Relaxed surfaces of ReW2C3 (R32)

Miller indices refer to the conventional cell with roughly a = 5.0 Å, c = 8.4 Å. A slab's termination, or an adsorbate's site, needn't be the most stable one. Unless it was free, the lattice is the bulk crystal's, which may come from another functional.

A (11-20) slab (15 C, 5 Re and 10 W atoms), relaxed in r2SCAN with the first 12 atoms held:
30
Lattice="4.0399 0 0 1.8334 6.0569 0 0 0 25.6253" pbc="T T F"
C 0.98 1.009 10.718
C 2.937 3.028 10.72
C 4.894 5.048 10.718
Re 0 0 12.393
W 1.958 2.019 12.393
W 3.915 4.038 12.393
C 2.02 0 13.232
C 3.977 2.02 13.23
C 1.896 4.037 13.23
W 2.999 1.009 14.905
Re 0.917 3.028 14.905
W 2.874 5.047 14.905
W 1.95 2 7.436
W 3.923 4.057 7.436
Re 0 0 7.531
C 2.02 0 8.21
C 3.982 2.038 8.162
C 1.891 4.019 8.162
W 2.997 1.008 9.878
Re 0.917 3.028 9.872
W 2.876 5.049 9.878
C 0.978 1.009 15.717
C 2.937 3.028 15.731
C 4.895 5.048 15.717
Re 0 0 17.397
W 1.959 2.012 17.446
W 3.914 4.045 17.446
C 2.02 0 18.083
C 3.974 1.992 18.09
C 1.899 4.065 18.09

A (01-12) slab (15 C, 5 Re and 10 W atoms), relaxed in r2SCAN:
30
Lattice="4.0399 0 0 0 5.0234 0 0 0 28.8729" pbc="T T F"
C 4.023 0.86 7.433
W 2.095 0.01 7.468
Re 3.172 2.503 8.406
C 1.136 3.351 8.408
C 2.144 0.825 9.377
W 0.128 5.013 9.383
W 1.175 2.52 10.378
C 3.185 3.342 10.413
C 0.171 0.835 11.415
Re 2.211 5.019 11.411
W 3.251 2.511 12.415
C 1.224 3.347 12.418
W 0.25 0 13.425
C 2.267 0.839 13.43
Re 1.29 2.515 14.436
C 3.31 3.351 14.436
W 2.33 0 15.447
C 0.313 0.839 15.443
W 3.368 2.511 16.458
C 1.356 3.347 16.455
C 2.409 0.835 17.458
Re 0.369 5.019 17.461
W 1.405 2.52 18.495
C 3.434 3.342 18.46
C 0.435 0.825 19.496
W 2.451 5.013 19.49
Re 3.447 2.503 20.467
C 1.444 3.351 20.464
W 0.484 0.01 21.405
C 2.597 0.86 21.44

A (11-23) slab (18 C, 6 Re and 12 W atoms), relaxed in r2SCAN with the first 12 atoms held:
36
Lattice="4.0399 0 0 -0.9167 8.1209 0 0 0 24.4194" pbc="T T F"
C 3.186 0.328 11.118
C 0.187 3.037 11.117
C 1.227 5.742 11.117
Re 2.207 2.259 11.429
W 3.248 4.966 11.429
W 0.249 7.673 11.429
C 1.227 1.081 12.99
C 2.269 3.788 12.991
C -0.73 6.497 12.99
W 3.248 0.305 13.303
W 0.249 3.012 13.303
Re 1.29 5.719 13.303
C 0.032 1.597 7.417
C 1.035 4.231 7.421
C 2.049 6.949 7.427
W 2.159 0.767 7.698
W 0.146 6.119 7.695
Re 3.169 3.438 7.762
C 0.191 7.696 9.243
C 2.156 2.267 9.264
C 3.194 4.999 9.261
W 0.143 1.503 9.535
W 1.168 4.207 9.535
Re 2.196 6.927 9.529
C 3.315 1.83 14.885
C 0.312 4.537 14.866
C 1.357 7.253 14.876
Re 1.281 1.062 15.176
W 2.328 3.765 15.185
W -0.683 6.473 15.189
C 2.39 5.29 16.732
C -0.601 8.006 16.731
C 1.36 2.584 16.752
Re 0.375 4.518 16.93
W 3.373 1.817 16.98
W 1.392 7.222 16.971

A (10-11) slab (24 C, 8 Re and 16 W atoms), relaxed in r2SCAN:
48
Lattice="5.0234 0 0 0 6.3283 0 0 0 30.2065" pbc="T T F"
Re 0.122 6.239 7.611
C 4.253 4.433 8.031
C 1.576 1.147 8.097
W 0.024 2.512 8.639
W 2.503 5.599 8.679
C 4.182 0.609 9.283
C 1.656 3.779 9.367
W 2.516 1.827 9.893
W 5.023 4.978 9.982
C 4.194 3.081 10.588
C 1.693 6.259 10.601
Re 0.001 1.17 11.224
Re 2.499 4.316 11.25
C 1.667 2.424 11.878
C 4.183 5.596 11.893
W 2.506 0.508 12.508
W 5.014 3.662 12.534
C 4.174 1.762 13.173
C 1.663 4.922 13.172
W 2.501 3.002 13.815
W 5.013 6.171 13.813
C 1.664 1.092 14.455
C 4.176 4.259 14.463
Re 5.014 2.34 15.103
Re 2.502 5.506 15.104
C 1.664 3.587 15.744
C 4.175 0.425 15.752
W 2.502 1.674 16.393
W 5.013 4.844 16.391
C 4.175 2.924 17.035
C 1.662 6.084 17.034
W 5.018 1.009 17.698
W 2.502 4.183 17.673
C 1.672 2.25 18.314
C 4.179 5.422 18.329
Re 2.513 0.347 18.983
Re 5.011 3.53 18.957
C 4.205 1.587 19.605
C 1.682 4.765 19.619
W 2.511 2.867 20.224
W 0.004 6.019 20.313
C 4.168 4.067 20.84
C 1.67 0.908 20.923
W 5.014 2.247 21.528
W 2.536 5.334 21.568
C 4.087 0.371 22.109
C 1.742 3.413 22.175
Re 2.633 1.607 22.596

A (21-31) slab (21 C, 7 Re and 14 W atoms), relaxed in r2SCAN with the first 16 atoms held:
42
Lattice="4.0399 0 0 -1.2898 9.4262 0 0 0 25.7697" pbc="T T F"
C 0.854 3.973 10.866
Re 2.75 8.088 11.136
C 2.813 5.918 11.404
W 1.958 0.607 11.674
C 0.73 7.864 11.944
W -0.124 2.553 12.212
C 3.977 0.385 12.48
Re 1.833 4.499 12.75
C 1.896 2.33 13.018
W -0.249 6.445 13.288
C -0.187 4.276 13.558
W 1.709 8.391 13.826
C 1.77 6.223 14.094
Re 0.917 0.911 14.364
C -0.31 8.168 14.632
W 2.874 2.857 14.902
W -0.173 3.782 7.5
C 3.781 1.792 7.814
Re 1.812 5.742 8.057
C 1.876 3.683 8.209
W -0.241 7.734 8.506
C -0.203 5.597 8.715
W 3.017 0.308 8.972
C 1.786 7.556 9.175
Re 0.913 2.249 9.534
C 0.988 0.075 9.774
W 2.858 4.195 10.076
C 2.922 2.021 10.35
W 0.787 6.136 10.593
C 2.942 0.689 15.17
W 0.788 4.82 15.451
C 0.847 2.635 15.682
Re 2.758 6.764 15.971
C 2.812 4.603 16.243
W 0.692 8.676 16.559
C 0.719 6.48 16.794
W -0.102 1.196 17.069
C 2.697 8.485 17.169
Re 1.863 3.114 17.522
C 1.93 1.078 17.694
W -0.204 5.015 18.01
C -0.151 3.081 18.236

A (10-10) slab (24 C, 8 Re and 16 W atoms), relaxed in r2SCAN:
48
Lattice="5.0234 0 0 0 8.4369 0 0 0 24.8931" pbc="T T F"
C 4.08 1.425 7.497
W 2.593 2.822 7.484
C 4.086 4.212 7.496
Re 2.628 5.623 7.543
C 4.079 7.023 7.491
W 2.605 8.435 7.479
W 0.017 0 8.781
C 1.662 1.408 8.82
Re 0 2.812 8.8
W 0.025 5.624 8.788
C 1.664 7.036 8.828
C 1.662 4.212 8.852
Re 2.506 0.003 10.277
C 4.186 1.405 10.269
W 2.501 2.812 10.279
C 4.19 4.219 10.276
W 2.512 5.623 10.285
C 4.192 7.032 10.266
C 1.673 1.404 11.732
W 0.005 2.812 11.709
C 1.678 4.219 11.738
Re 0.006 5.625 11.709
C 1.68 7.033 11.736
W 0.005 8.436 11.704
W 2.516 0.001 13.189
C 4.191 1.404 13.157
Re 2.518 2.812 13.184
C 4.19 4.218 13.155
W 2.517 5.625 13.184
C 4.185 7.033 13.161
C 1.68 1.405 14.627
W 0 2.813 14.608
C 1.678 4.218 14.617
W 5.013 5.625 14.614
C 1.675 7.032 14.624
Re 5.017 8.434 14.616
C 4.174 4.225 16.041
W 2.529 0 16.112
C 4.176 1.401 16.065
W 2.537 2.813 16.105
Re 2.511 5.625 16.093
C 4.173 7.029 16.073
Re 0.116 2.814 17.35
W 0.093 0.002 17.414
C 1.567 1.414 17.402
C 1.575 4.225 17.397
W 0.081 5.615 17.409
C 1.568 7.012 17.396

A (12-32) slab (21 C, 7 Re and 14 W atoms), relaxed in r2SCAN with the first 14 atoms held:
42
Lattice="6.3283 0 0 1.1704 6.3392 0 0 0 24.9535" pbc="T T F"
C 6.249 0.637 10.944
W 3.005 5.921 10.945
W 3.67 3.145 11.455
C 1.756 4.202 11.455
Re 4.335 0.368 11.966
C 2.42 1.425 11.967
W 6.17 3.931 12.477
C 4.256 4.986 12.476
W 0.506 1.154 12.987
C 4.92 2.212 12.987
Re 2.341 4.717 13.498
C 6.754 5.774 13.499
W 3.005 1.94 14.009
C 1.091 2.996 14.008
C 4.309 0.727 7.44
Re 7.285 6.324 7.543
W 1.734 3.592 7.961
C 6.225 4.59 7.986
W 2.489 0.751 8.391
C 0.629 1.822 8.392
C 2.444 5.38 8.891
Re 4.317 4.353 8.983
W 4.99 1.583 9.355
C 3.091 2.614 9.397
W 6.842 5.126 9.941
C 4.916 6.19 9.942
Re 1.165 2.34 10.416
C 5.58 3.408 10.446
C 1.751 0.226 14.496
W 4.857 5.506 14.518
Re 5.526 2.726 14.999
C 3.592 3.777 15.018
C 4.267 0.995 15.545
W 7.363 6.286 15.565
W 1.66 3.532 16.105
C 6.05 4.56 16.05
Re 2.345 0.771 16.506
C 0.378 1.807 16.551
C 2.444 5.381 16.949
W 4.171 4.271 16.979
W 4.813 1.617 17.443
C 3.026 2.528 17.418
